Relaxed structures from a DFT study of atomic H adsorbed on Al/Co-terminated CoAl(110)

They can include metastable forms and reference structures, such as a clean host or a free molecule. Learned potentials proposed many of the starting structures, and made any amorphous part.

A slab (Al32Co32H), relaxed in rev-vdW-DF2 with the first 32 atoms held:
65
Lattice="9.8332 0 0 -3.2777 9.2708 0 0 0 20" pbc="T T F"
Al 0 0 6
Co 2.458 0 6
Al 4.917 0 6
Co 7.375 0 6
Co -0.819 2.318 6
Al 1.639 2.318 6
Co 4.097 2.318 6
Al 6.555 2.318 6
Al -1.639 4.635 6
Co 0.819 4.635 6
Al 3.278 4.635 6
Co 5.736 4.635 6
Co -2.458 6.953 6
Al 0 6.953 6
Co 2.458 6.953 6
Al 4.917 6.953 6
Co 0.819 1.159 8.007
Al 3.278 1.159 8.007
Co 5.736 1.159 8.007
Al 8.194 1.159 8.007
Al 0 3.477 8.007
Co 2.458 3.477 8.007
Al 4.917 3.477 8.007
Co 7.375 3.477 8.007
Co -0.819 5.794 8.007
Al 1.639 5.794 8.007
Co 4.097 5.794 8.007
Al 6.555 5.794 8.007
Al -1.639 8.112 8.007
Co 0.819 8.112 8.007
Al 3.278 8.112 8.007
Co 5.736 8.112 8.007
Co 2.453 0 9.999
Al 4.909 0.005 10.02
Co -0.816 2.312 9.999
Al 1.639 2.317 10.018
Co 4.095 2.323 9.999
Al 6.556 2.318 10.011
Al -1.63 4.629 10.019
Co 0.826 4.634 9.999
Al 3.283 4.642 10.031
Co 5.739 4.639 10.001
Co 7.373 6.949 10.001
Al 0 6.953 10.011
Co 2.46 6.956 10.001
Al 4.916 6.954 10.001
Co 4.095 9.269 10.001
Al 6.551 9.264 10.031
Co 0.82 1.159 11.946
Co 5.737 1.183 11.937
Co 2.458 3.476 11.946
Co 7.373 3.455 11.936
Co -0.8 5.803 11.936
Co 0.797 8.102 11.937
Co 4.132 5.853 11.971
Co 5.693 8.059 11.971
Al 8.198 1.14 12.148
Al 3.284 1.155 12.137
Al -0.006 3.481 12.138
Al 4.913 3.498 12.146
Al 1.658 5.797 12.148
Al 6.606 5.758 12.12
Al -1.661 8.108 12.146
Al 3.227 8.148 12.121
H 5.061 6.851 12.971

A slab (Al32Co32H), relaxed in rev-vdW-DF2 with the first 32 atoms held:
65
Lattice="9.8332 0 0 -3.2777 9.2708 0 0 0 20" pbc="T T F"
Al 0 0 6
Co 2.458 0 6
Al 4.917 0 6
Co 7.375 0 6
Co -0.819 2.318 6
Al 1.639 2.318 6
Co 4.097 2.318 6
Al 6.555 2.318 6
Al -1.639 4.635 6
Co 0.819 4.635 6
Al 3.278 4.635 6
Co 5.736 4.635 6
Co -2.458 6.953 6
Al 0 6.953 6
Co 2.458 6.953 6
Al 4.917 6.953 6
Co 0.819 1.159 8.007
Al 3.278 1.159 8.007
Co 5.736 1.159 8.007
Al 8.194 1.159 8.007
Al 0 3.477 8.007
Co 2.458 3.477 8.007
Al 4.917 3.477 8.007
Co 7.375 3.477 8.007
Co -0.819 5.794 8.007
Al 1.639 5.794 8.007
Co 4.097 5.794 8.007
Al 6.555 5.794 8.007
Al -1.639 8.112 8.007
Co 0.819 8.112 8.007
Al 3.278 8.112 8.007
Co 5.736 8.112 8.007
Co 2.464 0 9.999
Al 4.921 0.007 10.031
Co 7.377 0.002 10.001
Al 1.639 2.318 10.011
Co 4.099 2.322 10.001
Al 6.556 2.317 10.002
Co 9.012 2.315 10.001
Co 0.813 4.636 9.999
Al 3.269 4.642 10.019
Co 5.733 4.632 10.001
Al 8.189 4.629 10.031
Co -2.456 6.947 9.999
Al 0 6.953 10.018
Co 2.455 6.959 9.999
Al 4.916 6.953 10.011
Al -3.27 9.265 10.02
Co 0.843 1.168 11.937
Co 2.439 3.468 11.937
Co -0.82 5.794 11.946
Co 4.099 5.815 11.937
Co 0.819 8.112 11.946
Co 5.735 8.087 11.937
Co 5.78 1.211 11.971
Co 7.34 3.418 11.971
Al 8.246 1.123 12.121
Al 3.3 1.163 12.147
Al -0.019 3.474 12.148
Al 4.866 3.513 12.12
Al 1.644 5.79 12.138
Al 6.559 5.772 12.147
Al -1.644 8.116 12.137
Al 3.274 8.131 12.148
H 6.415 2.416 12.971

A slab (Al32Co32H), relaxed in rev-vdW-DF2 with the first 32 atoms held:
65
Lattice="9.8332 0 0 -3.2777 9.2708 0 0 0 20" pbc="T T F"
Al 0 0 6
Co 2.458 0 6
Al 4.917 0 6
Co 7.375 0 6
Co -0.819 2.318 6
Al 1.639 2.318 6
Co 4.097 2.318 6
Al 6.555 2.318 6
Al -1.639 4.635 6
Co 0.819 4.635 6
Al 3.278 4.635 6
Co 5.736 4.635 6
Co -2.458 6.953 6
Al 0 6.953 6
Co 2.458 6.953 6
Al 4.917 6.953 6
Co 0.819 1.159 8.007
Al 3.278 1.159 8.007
Co 5.736 1.159 8.007
Al 8.194 1.159 8.007
Al 0 3.477 8.007
Co 2.458 3.477 8.007
Al 4.917 3.477 8.007
Co 7.375 3.477 8.007
Co -0.819 5.794 8.007
Al 1.639 5.794 8.007
Co 4.097 5.794 8.007
Al 6.555 5.794 8.007
Al -1.639 8.112 8.007
Co 0.819 8.112 8.007
Al 3.278 8.112 8.007
Co 5.736 8.112 8.007
Al 0.002 0.004 10.016
Co 2.455 0.002 9.994
Al 4.915 0 10.012
Al 1.637 2.315 10.015
Co 4.098 2.315 10.003
Al 6.554 2.318 10.021
Co 9.012 2.319 9.998
Al -1.639 4.636 10.021
Co 0.821 4.634 10
Al 3.275 4.632 10.025
Co 5.724 4.643 10.011
Co -2.455 6.953 10.002
Al 0 6.954 10.011
Co 2.459 6.953 9.996
Al 4.92 6.959 10.02
Co 4.098 9.269 10.002
Co 5.74 1.139 11.943
Co 0.822 1.159 11.942
Co 2.452 3.454 11.937
Co 7.379 3.471 11.938
Co -0.797 5.798 11.941
Co 0.829 8.103 11.919
Co 5.759 8.123 11.934
Co 4.128 5.793 11.964
Al 3.282 1.144 12.143
Al 8.196 1.157 12.141
Al -0.001 3.476 12.14
Al 4.921 3.468 12.146
Al 1.667 5.796 12.133
Al 6.575 5.79 12.143
Al -1.623 8.115 12.143
Al 3.279 8.084 12.139
H 3.548 6.349 13.275

A slab (Al32Co32H), relaxed in rev-vdW-DF2 with the first 32 atoms held:
65
Lattice="9.8332 0 0 -3.2777 9.2708 0 0 0 20" pbc="T T F"
Al 0 0 6
Co 2.458 0 6
Al 4.917 0 6
Co 7.375 0 6
Co -0.819 2.318 6
Al 1.639 2.318 6
Co 4.097 2.318 6
Al 6.555 2.318 6
Al -1.639 4.635 6
Co 0.819 4.635 6
Al 3.278 4.635 6
Co 5.736 4.635 6
Co -2.458 6.953 6
Al 0 6.953 6
Co 2.458 6.953 6
Al 4.917 6.953 6
Co 0.819 1.159 8.007
Al 3.278 1.159 8.007
Co 5.736 1.159 8.007
Al 8.194 1.159 8.007
Al 0 3.477 8.007
Co 2.458 3.477 8.007
Al 4.917 3.477 8.007
Co 7.375 3.477 8.007
Co -0.819 5.794 8.007
Al 1.639 5.794 8.007
Co 4.097 5.794 8.007
Al 6.555 5.794 8.007
Al -1.639 8.112 8.007
Co 0.819 8.112 8.007
Al 3.278 8.112 8.007
Co 5.736 8.112 8.007
Al 0.004 0.004 10.022
Co 2.457 0.001 10
Co -0.82 2.321 10.001
Al 1.642 2.321 10.016
Co 4.099 2.316 9.997
Al 6.557 2.318 10.021
Al -1.638 4.636 10.012
Co 0.823 4.633 9.993
Al 3.276 4.632 10.016
Co 5.734 4.636 10
Al 4.914 6.948 10.023
Co -2.459 6.954 9.995
Al 0 6.952 10.012
Co 2.455 6.953 10.001
Al 1.639 9.27 10.021
Co 4.109 9.262 10.011
Co 0.824 1.183 11.936
Co 5.731 1.163 11.94
Co 2.456 3.478 11.944
Co 7.371 3.498 11.944
Co -0.83 5.801 11.922
Co 4.076 5.782 11.936
Co 0.798 8.109 11.944
Co 5.715 8.129 11.965
Al 3.277 1.16 12.14
Al 8.187 1.173 12.143
Al -0.004 3.492 12.142
Al 4.915 3.476 12.14
Al 1.623 5.793 12.142
Al 6.551 5.822 12.134
Al -1.667 8.107 12.134
Al 3.263 8.114 12.143
H 6.377 7.671 13.277
